Relaxed structures from a DFT study of interstitial H near the interface of amorphous Al2O3 on amorphous In3GaZn2O8

They can include metastable forms and reference structures, such as a clean host or a free molecule. Learned potentials proposed many of the starting structures, and made any amorphous part.

A periodic cell (Al52Ga10HIn30O158Zn20, charge +1), relaxed in r2SCAN:
271
Lattice="11 0 0 0 11 0 0 0 26.1985" pbc="T T T"
O 7.544 9.478 0.247
O 0.329 10.064 0.209
In 8.232 3.53 0.411
In 2.554 3.752 0.648
O 5.532 7.16 0.594
Zn 6.943 0.241 0.82
Zn 3.595 0.344 0.778
O 9.219 5.195 1.007
Ga 5.728 5.279 1.045
In 3.466 7.46 1.101
In 9.397 9.106 1.081
O 5.984 3.206 1.157
O 1.317 7.733 1.155
O 3.852 5.223 1.419
In 0.089 6.031 1.423
Zn 0.045 2.434 1.635
O 9.179 2.247 1.716
O 3.271 9.677 1.738
O 3.294 2.042 1.914
Zn 1.336 9.711 1.959
O 1.034 3.994 2.27
O 5.852 0.117 2.436
O 9.448 7.495 2.413
O 0.862 0.796 2.56
O 8.853 10.523 2.573
Zn 8.457 5.735 2.719
In 5.334 2.127 2.797
O 6.523 5.647 2.753
O 3.94 7.268 3.164
Zn 4.124 5.192 3.418
Ga 10.327 0.101 3.505
Ga 2.34 1.54 3.47
Zn 8.871 2.734 3.542
O 0.57 6.519 3.624
O 0.243 9.444 3.634
In 4.287 9.462 3.567
O 7.162 1.972 3.946
O 9.44 4.513 4.017
Ga 10.194 7.742 4.126
O 4.707 3.529 4.213
O 6.154 8.93 4.214
In 7.267 10.703 4.151
O 3.551 0.375 4.278
In 0.646 4.444 4.323
Zn 2.316 7.127 4.288
O 10.042 1.503 4.615
In 6.412 6.893 4.572
O 2.655 5.294 4.826
O 1.767 2.581 4.88
O 8.539 7.133 5.018
O 2.955 8.718 5.224
Zn 1.186 9.49 5.369
In 6.322 2.881 5.633
O 8.84 10.162 5.581
O 6.849 4.996 5.686
O 10.846 8.105 5.91
Zn 4.319 0.501 6.046
O 6.353 0.494 5.998
In 8.955 5.01 6.061
In 3.156 3.879 6.171
O 0.1 4.838 6.323
O 5.171 6.943 6.282
In 9.149 1.041 6.478
Zn 1.179 1.579 6.505
O 4.526 2.372 6.62
O 8.144 2.958 6.757
In 8.869 8.414 6.848
O 1.22 10.65 6.857
Zn 0.388 6.568 7.068
In 3.879 8.256 7.124
Zn 5.861 5.479 7.32
O 10.63 1.903 7.552
O 4.302 10.307 7.626
O 2.12 2.844 7.714
O 9.357 6.442 7.665
O 1.778 7.763 7.878
O 7.168 8.758 8.013
In 6.424 10.768 8.019
O 4.17 4.719 8.072
Ga 0.916 9.471 8.204
O 8.345 0.562 8.4
In 3.99 2.554 8.695
O 10.163 9.175 8.809
O 5.939 1.71 8.943
In 7.779 2.775 8.853
O 6.825 4.83 8.929
In 0.38 3.033 9.065
O 4.363 8.023 9.235
Zn 8.638 5.604 9.255
O 9.451 3.86 9.699
Zn 2.276 7.516 9.821
O 1.79 9.675 9.83
In 3.919 10.125 9.843
In 6.55 8.133 9.906
O 3.22 1.108 10.009
In 4.808 5.226 10.04
In 9.266 0.071 10.175
Ga 10.146 8.053 10.346
O 6.043 10.167 10.265
O 10.813 1.394 10.442
O 1.803 3.74 10.384
O 8.499 7.184 10.444
O 0.53 6.921 10.63
Zn 1.45 0.442 10.659
O 4.612 3.274 10.717
O 7.958 1.69 10.897
Zn 5.971 1.781 10.953
O 3.202 6.315 11.058
O 6.012 6.486 11.19
Ga 2.969 2.725 11.532
O 9.833 9.508 11.541
In 9.309 2.946 11.816
In 1.435 5.321 11.837
O 3.71 9.511 11.963
Zn 7.873 6.359 12.179
O 2.087 1.259 12.326
In 4.478 7.475 12.312
O 10.824 4.081 12.472
Zn 5.581 10.334 12.484
O 5.344 1.189 12.663
O 7.963 4.481 12.653
O 6.242 8.577 12.717
O 2.86 4.046 12.819
O 10.012 1.444 13.344
Ga 9.925 8.926 13.31
Ga 0.842 1.433 13.62
O 8.687 7.536 13.554
In 2.474 9.509 13.638
O 0.633 8.392 13.749
O 1.005 5.675 14.048
O 3.388 7.578 14.007
O 5.563 3.694 14.184
Al 7.287 4.129 14.22
Al 0.049 4.237 14.189
Ga 5.912 1.817 14.271
Zn 3.77 4.347 14.381
In 7.141 8.636 14.578
O 1.308 10.954 14.609
O 7.662 2.437 14.733
O 1.009 2.873 14.748
O 6.405 10.622 14.679
O 9.389 9.907 14.829
Al 0.783 7.103 14.966
In 9.198 1.063 15.251
O 9.691 4.485 15.286
O 7.257 5.59 15.306
O 3.097 9.419 15.726
O 4.047 5.772 15.832
Al 3.651 7.665 15.834
Al 8.935 5.994 15.902
O 10.223 7.248 15.868
O 5.644 7.681 15.91
O 5.264 1.55 16.052
O 3.038 3.526 16.294
Al 5.748 5.863 16.345
O 1.947 6.929 16.254
Al 9.775 8.944 16.32
Al 1.834 10.521 16.294
Al 6.174 0.049 16.358
Al 1.299 2.643 16.51
O 8.08 8.425 16.614
O 10.406 2.122 16.703
Al 2.435 5.233 16.684
H 7.413 2.644 16.84
O 7.871 0.36 16.855
O 2.077 1.137 16.92
Al 4.528 2.862 17.017
O 0.763 4.36 17.04
O 0.285 9.724 16.951
Al 10.004 3.815 17.169
O 5.702 4.21 17.195
O 5.511 9.813 17.395
O 8.815 5.152 17.502
Al 6.533 8.254 17.493
O 7.724 2.797 17.754
O 3.896 7.754 17.865
O 6.599 6.404 17.957
Al 7.203 4.553 18.121
O 2.591 10.244 18.242
Al 7.876 1.135 18.43
O 2.641 5.322 18.447
Al 4.097 9.409 18.358
O 4.169 2.063 18.527
Al 0.834 9.622 18.692
Al 2.501 1.129 18.765
O 1.411 2.622 18.813
O 10.037 3.473 19.032
Al 2.745 6.986 18.958
Al 1.234 4.409 19.114
O 1.324 7.982 19.144
O 6.405 0.566 19.188
O 6.828 8.55 19.251
O 10.155 9.095 19.296
O 9.295 0.888 19.403
O 0.059 5.707 19.426
O 0.773 0.256 19.52
Al 10.829 1.909 19.481
Al 7.21 6.835 19.708
O 7.471 4.719 19.862
Al 9.431 4.992 19.909
Al 10.667 7.413 19.886
Al 5.028 1.546 20.027
O 8.932 6.776 19.974
O 4.516 9.365 20.149
Al 6.343 9.985 20.329
Al 9.458 10.345 20.289
O 3.298 0.88 20.454
O 3.423 6.804 20.575
O 1.861 4.334 20.911
O 5.923 6.402 20.867
O 5.898 2.833 20.988
O 7.945 10.229 21.085
O 0.398 1.953 21.236
Al 6.116 4.64 21.326
Al 4.818 7.772 21.325
Al 0.931 0.239 21.443
O 5.532 0.368 21.416
O 2.012 9.828 21.517
Al 3.745 10.451 21.521
O 9.829 4.624 21.602
O 0.125 7.424 21.604
Al 2.942 5.525 21.681
O 10.394 10.443 21.743
O 6.162 8.791 21.972
Al 1.341 3.115 22.087
O 4.354 4.584 22.218
Al 6.492 1.676 22.33
Al 1.657 8.18 22.384
Al 0.084 5.77 22.517
O 3.6 8.349 22.574
O 8.151 2.301 22.697
Al 7.531 9.596 22.683
O 7.163 4.867 22.823
O 1.867 6.337 22.816
O 2.73 2.434 23.007
Al 8.802 4.112 22.966
O 0.614 4.073 23.331
O 3.937 10.925 23.319
O 0.988 0.448 23.417
Al 10.431 10.032 23.438
Al 4.119 3.402 23.52
O 8.96 8.922 23.481
O 6.992 0.097 23.575
O 5.556 2.384 23.7
O 9.768 5.897 23.737
Al 2.613 0.883 23.889
O 0.712 8.823 23.857
O 4.975 6.479 24.008
Al 6.508 5.776 24.221
Al 4.103 7.939 24.207
Al 8.541 1.544 24.278
Al 9.209 7.388 24.416
Al 5.376 10.822 24.365
O 9.814 0.343 24.583
O 9.323 3.371 24.6
O 7.512 7.125 24.836
O 5.349 9.114 24.823
Al 0.051 3.858 24.969
O 3.978 3.395 25.302
O 2.779 8.049 25.343
Al 0.502 0.615 25.387
O 2.316 0.623 25.565
Al 5.661 2.596 25.6
O 6.542 4.614 25.562
Al 0.984 8.407 25.621
O 7.439 1.798 25.66
O 5.164 0.776 25.85
O 10.232 7.761 25.797
Al 6.513 8.222 25.827
O 0.438 2.344 25.869
O 0.996 4.967 25.965

A periodic cell (Al52Ga10HIn30O158Zn20, charge +1), relaxed in r2SCAN:
271
Lattice="11 0 0 0 11 0 0 0 26.1985" pbc="T T T"
O 7.543 9.461 0.25
O 0.333 10.055 0.205
In 8.251 3.508 0.389
In 2.558 3.735 0.637
O 5.548 7.144 0.627
Zn 6.936 0.227 0.809
Zn 3.6 0.329 0.769
O 9.222 5.175 1.011
Ga 5.735 5.255 1.047
In 3.471 7.439 1.107
In 9.402 9.099 1.076
O 5.979 3.185 1.154
O 1.318 7.722 1.166
O 3.857 5.202 1.424
In 0.089 6.018 1.407
Zn 0.056 2.411 1.616
O 9.188 2.228 1.708
O 3.277 9.665 1.738
O 3.299 2.024 1.916
Zn 1.34 9.706 1.952
O 1.044 3.968 2.268
O 5.857 0.097 2.439
O 9.445 7.484 2.408
O 0.868 0.783 2.566
O 8.859 10.509 2.579
Zn 8.457 5.721 2.713
In 5.337 2.111 2.794
O 6.523 5.616 2.768
O 3.953 7.25 3.169
Zn 4.132 5.169 3.421
Ga 10.331 0.093 3.508
Ga 2.346 1.528 3.472
Zn 8.877 2.721 3.527
O 0.571 6.497 3.618
O 0.245 9.433 3.629
In 4.298 9.451 3.56
O 7.168 1.96 3.941
O 9.443 4.498 4.014
Ga 10.2 7.728 4.112
In 7.276 10.693 4.149
O 4.707 3.504 4.226
O 6.152 8.924 4.25
O 3.558 0.362 4.282
In 0.65 4.422 4.315
Zn 2.316 7.107 4.269
O 10.049 1.5 4.617
In 6.412 6.876 4.57
O 2.658 5.277 4.83
O 1.778 2.561 4.895
O 8.542 7.121 5.011
O 2.95 8.699 5.211
Zn 1.189 9.485 5.356
In 6.334 2.864 5.633
O 8.851 10.165 5.583
O 6.856 4.975 5.698
O 10.856 8.091 5.898
Zn 4.33 0.493 6.042
O 6.367 0.504 6.005
In 8.961 4.998 6.05
In 3.164 3.858 6.169
O 0.106 4.814 6.32
O 5.157 6.889 6.268
In 9.166 1.041 6.484
Zn 1.193 1.571 6.529
O 4.538 2.361 6.644
O 8.153 2.948 6.776
In 8.883 8.408 6.83
O 1.243 10.636 6.853
Zn 0.394 6.551 7.049
In 3.872 8.215 7.091
Zn 5.862 5.448 7.331
O 10.647 1.878 7.585
O 9.364 6.431 7.648
O 4.331 10.265 7.598
O 2.128 2.853 7.74
O 1.775 7.742 7.88
O 7.159 8.752 7.96
In 6.44 10.77 8.015
O 4.174 4.704 8.112
Ga 0.91 9.455 8.191
O 8.355 0.554 8.41
In 4.008 2.549 8.715
O 10.157 9.153 8.775
In 7.789 2.769 8.868
O 5.95 1.699 8.995
O 6.821 4.836 8.96
In 0.396 3.054 9.076
Zn 8.658 5.585 9.231
O 4.365 7.957 9.195
O 9.468 3.859 9.71
Zn 2.244 7.499 9.826
In 6.542 8.063 9.816
O 1.775 9.666 9.823
In 3.905 10.08 9.766
O 3.254 1.06 9.962
In 4.779 5.256 10.068
In 9.301 0.096 10.18
Ga 10.121 8.054 10.327
O 6.036 10.086 10.255
O 1.783 3.802 10.436
O 8.481 7.168 10.403
O 10.856 1.411 10.453
Zn 1.505 0.483 10.633
O 0.504 6.927 10.652
O 4.602 3.288 10.769
O 7.979 1.704 10.898
Zn 5.993 1.851 11.012
O 3.177 6.354 11.114
O 5.993 6.522 11.223
O 9.822 9.511 11.505
Ga 2.948 2.841 11.584
In 9.322 2.96 11.845
In 1.391 5.384 11.932
O 3.701 9.516 11.9
Zn 7.888 6.278 12.126
O 2.15 1.32 12.325
Zn 5.619 10.327 12.271
In 4.465 7.502 12.357
O 10.808 4.129 12.539
O 5.499 1.133 12.739
O 7.961 4.446 12.68
O 2.886 4.145 12.883
O 6.16 8.638 12.868
O 10.064 1.435 13.303
Ga 9.893 8.919 13.281
O 8.7 7.492 13.436
In 2.414 9.554 13.52
Ga 0.88 1.503 13.605
O 0.618 8.417 13.722
O 3.363 7.722 14.059
O 0.921 5.727 14.177
Ga 5.957 1.959 14.293
O 5.697 3.8 14.296
Al 10.951 4.292 14.279
Al 7.544 4.175 14.38
Zn 3.859 4.379 14.423
In 7.183 8.406 14.61
O 1.324 10.97 14.567
O 7.727 2.36 14.667
O 9.282 9.893 14.726
O 0.956 2.918 14.755
Al 0.667 7.205 15.039
O 6.46 10.455 15.115
In 9.293 1.079 15.235
O 9.436 4.503 15.213
O 7.244 5.726 15.366
O 3.41 9.788 15.642
O 4.942 1.469 15.822
H 7.162 10.665 15.796
O 4.029 5.799 15.872
O 10.148 7.376 15.936
Al 3.674 7.65 15.86
O 5.557 7.733 15.936
Al 4.927 10.695 16.028
Al 8.9 6.105 16.082
O 1.94 7.065 16.241
O 2.996 3.593 16.283
Al 1.829 10.605 16.267
Al 5.742 5.847 16.428
Al 9.547 9.276 16.447
Al 1.269 2.7 16.537
O 7.999 8.312 16.619
O 10.485 2.09 16.706
Al 2.329 5.285 16.651
O 2.138 1.2 16.862
Al 4.484 2.843 16.933
O 0.302 9.798 16.884
O 8.517 10.944 16.911
O 0.639 4.401 16.98
O 5.728 4.124 17.188
Al 9.776 3.625 17.279
Al 6.441 8.299 17.51
O 5.367 9.865 17.503
O 8.792 5.142 17.596
O 8.047 2.729 17.693
O 3.808 7.772 17.869
O 6.488 6.449 17.97
Al 7.248 4.264 18.119
O 2.573 10.255 18.154
Al 8.024 1.049 18.252
O 4.229 2.012 18.436
O 2.516 5.34 18.412
Al 4.015 9.371 18.501
Al 0.802 9.655 18.631
Al 2.538 1.153 18.728
O 1.437 2.623 18.75
Al 2.658 6.977 18.959
O 6.545 0.573 19.134
O 10.187 3.524 19.108
Al 1.08 4.413 19.063
O 1.301 8.052 19.165
O 6.79 8.567 19.249
O 10.109 9.139 19.218
O 9.343 0.919 19.436
O 0.013 5.797 19.412
O 0.824 0.249 19.52
Al 10.877 1.89 19.502
Al 7.153 6.809 19.652
O 7.448 4.704 19.838
Al 5.129 1.534 19.928
Al 9.396 5.057 19.888
Al 10.614 7.474 19.885
O 8.871 6.822 19.984
O 4.505 9.353 20.214
Al 6.391 10.01 20.293
Al 9.461 10.372 20.282
O 3.375 0.882 20.373
O 3.4 6.806 20.548
O 1.807 4.338 20.874
O 5.905 6.4 20.867
O 5.894 2.839 20.955
O 7.969 10.192 21.096
O 0.444 1.927 21.24
Al 6.107 4.643 21.307
Al 4.808 7.769 21.34
O 5.58 0.374 21.363
Al 0.948 0.214 21.451
O 2.075 9.853 21.549
Al 3.79 10.515 21.503
O 9.799 4.658 21.583
Al 2.91 5.515 21.636
O 0.105 7.464 21.601
O 10.423 10.401 21.728
O 6.146 8.784 22.009
Al 1.353 3.12 22.073
O 4.329 4.588 22.194
Al 6.493 1.696 22.297
Al 1.67 8.171 22.384
Al 0.062 5.776 22.487
O 3.584 8.264 22.607
O 8.155 2.289 22.681
Al 7.533 9.569 22.683
O 7.154 4.851 22.816
O 1.833 6.314 22.783
O 2.739 2.426 22.993
Al 8.801 4.1 22.95
O 0.594 4.054 23.31
O 3.973 10.937 23.297
O 0.996 0.437 23.426
Al 10.431 10.001 23.429
Al 4.121 3.41 23.506
O 8.962 8.901 23.489
O 7.005 0.084 23.577
O 5.566 2.397 23.68
O 9.773 5.885 23.741
Al 2.63 0.874 23.879
O 0.724 8.812 23.862
O 4.969 6.421 24.084
Al 6.52 5.749 24.228
Al 4.104 7.889 24.228
Al 8.52 1.501 24.255
Al 9.212 7.37 24.422
Al 5.393 10.79 24.363
O 9.812 0.321 24.565
O 9.317 3.357 24.591
O 7.515 7.105 24.845
O 5.34 9.087 24.838
Al 0.048 3.842 24.95
O 3.981 3.38 25.292
Al 0.51 0.599 25.357
O 2.778 8.019 25.36
O 2.329 0.607 25.555
Al 5.667 2.585 25.587
O 6.562 4.587 25.569
Al 0.988 8.393 25.624
O 7.44 1.778 25.654
O 5.17 0.76 25.838
O 10.238 7.743 25.803
Al 6.514 8.198 25.835
O 0.442 2.326 25.854
O 0.996 4.944 25.959

A periodic cell (Al52Ga10HIn30O158Zn20, net moment 1 μB), relaxed in r2SCAN:
271
Lattice="11 0 0 0 11 0 0 0 26.1985" pbc="T T T"
O 7.538 9.466 0.237
O 0.332 10.06 0.188
In 8.238 3.511 0.394
In 2.553 3.747 0.635
O 5.541 7.149 0.611
Zn 6.941 0.236 0.806
Zn 3.59 0.344 0.763
O 9.218 5.182 0.992
Ga 5.731 5.262 1.042
O 5.971 3.185 1.148
In 3.463 7.447 1.093
O 1.31 7.724 1.146
In 9.394 9.097 1.081
O 3.854 5.212 1.412
In 0.092 6.012 1.41
Zn 0.052 2.411 1.612
O 9.182 2.236 1.704
O 3.274 9.674 1.721
O 3.298 2.037 1.902
Zn 1.338 9.709 1.942
O 1.033 3.979 2.252
O 5.866 0.108 2.426
O 9.45 7.48 2.407
O 0.87 0.784 2.558
O 8.866 10.516 2.569
Zn 8.464 5.716 2.71
In 5.335 2.116 2.803
O 6.527 5.624 2.752
O 3.95 7.265 3.148
Zn 4.151 5.195 3.416
Ga 10.335 0.087 3.518
Ga 2.354 1.526 3.459
Zn 8.887 2.726 3.532
In 4.31 9.46 3.543
O 0.585 6.503 3.606
O 0.252 9.43 3.617
O 7.172 1.969 3.937
O 9.456 4.506 4.01
Ga 10.21 7.725 4.115
In 7.289 10.7 4.149
O 4.723 3.529 4.223
O 6.172 8.929 4.215
O 3.605 0.392 4.26
In 0.665 4.431 4.315
Zn 2.33 7.121 4.279
O 10.05 1.502 4.613
In 6.441 6.889 4.572
O 2.669 5.289 4.818
O 1.795 2.572 4.869
O 8.563 7.127 5.018
O 2.982 8.722 5.197
Zn 1.207 9.478 5.346
In 6.363 2.879 5.639
O 8.88 10.158 5.57
O 6.877 4.988 5.691
O 10.882 8.086 5.891
Zn 4.369 0.5 6.035
O 6.416 0.507 6.017
In 3.202 3.864 6.147
In 8.983 5.006 6.059
O 0.126 4.819 6.323
O 5.189 6.924 6.271
In 9.157 1.034 6.486
Zn 1.225 1.56 6.488
O 4.571 2.364 6.634
O 8.182 2.964 6.784
O 1.281 10.636 6.833
In 8.91 8.417 6.851
Zn 0.424 6.557 7.061
In 3.905 8.256 7.098
Zn 5.894 5.479 7.325
O 10.674 1.86 7.534
O 4.349 10.31 7.615
O 2.16 2.842 7.705
O 9.392 6.438 7.657
O 1.817 7.758 7.859
O 7.191 8.77 7.996
In 6.471 10.793 8.046
O 4.211 4.708 8.094
Ga 0.937 9.461 8.176
O 8.389 0.585 8.45
In 4.033 2.565 8.707
O 10.193 9.141 8.767
In 7.827 2.796 8.885
O 5.976 1.729 8.999
In 0.406 3.032 9.011
O 6.871 4.848 8.951
O 4.378 8.01 9.219
Zn 8.687 5.628 9.256
O 9.536 3.906 9.74
Zn 2.345 7.53 9.8
O 1.805 9.701 9.803
In 3.93 10.137 9.789
In 6.584 8.119 9.88
O 3.249 1.132 10.032
In 4.872 5.244 10.047
In 9.275 0.135 10.27
Ga 10.187 8.063 10.32
O 6.055 10.148 10.265
O 1.806 3.672 10.401
O 10.854 1.448 10.458
O 8.542 7.189 10.462
Zn 1.468 0.464 10.634
O 0.59 6.93 10.591
O 4.634 3.308 10.771
O 8.021 1.8 10.94
Zn 6.045 1.9 11.028
O 3.243 6.312 11.085
O 6.044 6.509 11.228
O 9.915 9.505 11.549
Ga 3.009 2.696 11.559
In 1.471 5.285 11.71
In 9.413 3.083 11.856
O 3.697 9.485 11.898
Zn 7.89 6.328 12.189
In 4.505 7.487 12.345
Zn 5.589 10.352 12.33
O 2.149 1.203 12.359
O 5.391 1.176 12.683
O 10.826 4.413 12.655
O 7.959 4.463 12.686
O 6.227 8.634 12.75
O 2.793 4.027 12.86
O 10.078 1.488 13.268
Ga 9.913 8.864 13.302
In 2.39 9.488 13.493
Ga 0.89 1.405 13.629
O 8.653 7.522 13.555
O 0.613 8.226 13.72
O 3.381 7.702 14.04
Ga 5.937 1.772 14.329
O 5.613 3.671 14.271
Al 7.381 4.092 14.31
Al 0.067 4.252 14.382
Zn 3.795 4.285 14.398
O 7.691 2.327 14.638
In 7.139 8.651 14.591
O 1.26 10.841 14.576
O 0.925 2.785 14.81
O 1.214 5.499 14.818
O 9.371 9.902 14.78
O 6.287 10.582 14.874
Al 0.746 7.155 15.129
In 9.283 1.109 15.197
O 9.521 4.428 15.249
O 7.224 5.594 15.368
O 3.404 9.75 15.655
O 3.986 5.81 15.813
Al 3.697 7.685 15.849
O 4.871 1.473 15.878
O 10.149 7.277 15.935
O 5.596 7.718 15.902
Al 8.903 5.958 15.995
Al 4.929 10.692 15.966
O 2.933 3.572 16.28
O 1.978 7.286 16.345
Al 1.828 10.526 16.277
Al 5.697 5.836 16.383
Al 9.687 9.022 16.358
Al 2.225 5.298 16.487
H 7.489 10.792 16.478
Al 1.226 2.639 16.61
O 8.001 8.476 16.617
O 10.406 2.019 16.761
O 8.273 0.169 16.913
O 2.085 1.128 16.876
O 0.285 9.725 16.908
Al 4.425 2.858 16.953
O 0.551 4.305 17.084
O 5.652 4.153 17.202
Al 9.743 3.611 17.299
Al 6.449 8.287 17.49
O 5.401 9.873 17.451
O 8.8 5.167 17.593
O 7.972 2.824 17.736
O 6.529 6.421 17.935
O 3.917 7.758 17.887
Al 7.195 4.39 18.094
O 2.57 10.21 18.177
O 2.461 5.356 18.289
Al 7.912 1.199 18.359
O 4.164 2.027 18.468
Al 4.056 9.376 18.472
Al 2.502 1.119 18.737
O 1.401 2.586 18.739
Al 0.802 9.62 18.66
Al 2.671 6.967 18.878
Al 1.061 4.41 18.989
O 10.126 3.494 19.14
O 6.468 0.597 19.171
O 1.298 8.016 19.171
O 6.759 8.559 19.24
O 10.108 9.116 19.239
O 9.3 0.905 19.417
O 10.992 5.774 19.423
O 0.791 0.229 19.516
Al 10.843 1.88 19.5
Al 7.148 6.81 19.656
O 7.419 4.733 19.84
Al 9.376 5.043 19.887
Al 10.608 7.449 19.891
Al 5.057 1.549 19.961
O 8.861 6.821 19.99
O 4.491 9.368 20.202
Al 6.353 10.005 20.308
Al 9.438 10.358 20.271
O 3.319 0.873 20.402
O 3.394 6.788 20.492
O 1.815 4.316 20.826
O 5.89 6.407 20.862
O 5.872 2.841 20.962
O 7.941 10.199 21.086
O 0.424 1.92 21.233
Al 6.089 4.649 21.3
Al 4.783 7.765 21.305
O 5.534 0.378 21.386
Al 0.929 0.211 21.451
O 2.041 9.833 21.538
Al 3.757 10.495 21.513
O 9.773 4.661 21.588
Al 2.895 5.508 21.585
O 0.074 7.461 21.609
O 10.393 10.411 21.724
Al 1.346 3.122 22.043
O 6.125 8.789 21.986
O 4.314 4.595 22.177
Al 6.469 1.692 22.302
Al 1.645 8.161 22.369
Al 0.043 5.771 22.482
O 3.571 8.26 22.579
O 8.134 2.287 22.672
O 1.825 6.304 22.742
Al 7.51 9.571 22.677
O 7.136 4.853 22.811
Al 8.775 4.093 22.943
O 2.729 2.435 22.98
O 0.587 4.053 23.288
O 3.94 10.923 23.306
O 0.989 0.435 23.416
Al 10.412 9.999 23.423
Al 4.106 3.426 23.498
O 8.941 8.901 23.477
O 6.982 0.084 23.567
O 5.548 2.404 23.677
O 9.771 5.886 23.75
O 0.706 8.807 23.849
Al 2.615 0.891 23.876
O 4.952 6.418 24.072
Al 6.505 5.752 24.224
Al 4.093 7.889 24.207
Al 8.518 1.516 24.252
Al 9.2 7.373 24.417
Al 5.372 10.791 24.358
O 9.8 0.323 24.553
O 9.304 3.357 24.574
O 7.502 7.108 24.832
O 5.333 9.085 24.817
Al 0.037 3.85 24.934
O 3.969 3.392 25.283
O 2.768 8.026 25.337
Al 0.496 0.605 25.352
O 2.315 0.637 25.552
O 7.432 1.782 25.644
Al 5.653 2.591 25.584
O 6.552 4.589 25.561
Al 0.976 8.398 25.614
O 5.157 0.766 25.826
O 0.41 2.331 25.84
O 10.222 7.759 25.794
Al 6.506 8.205 25.826
O 0.991 4.948 25.94
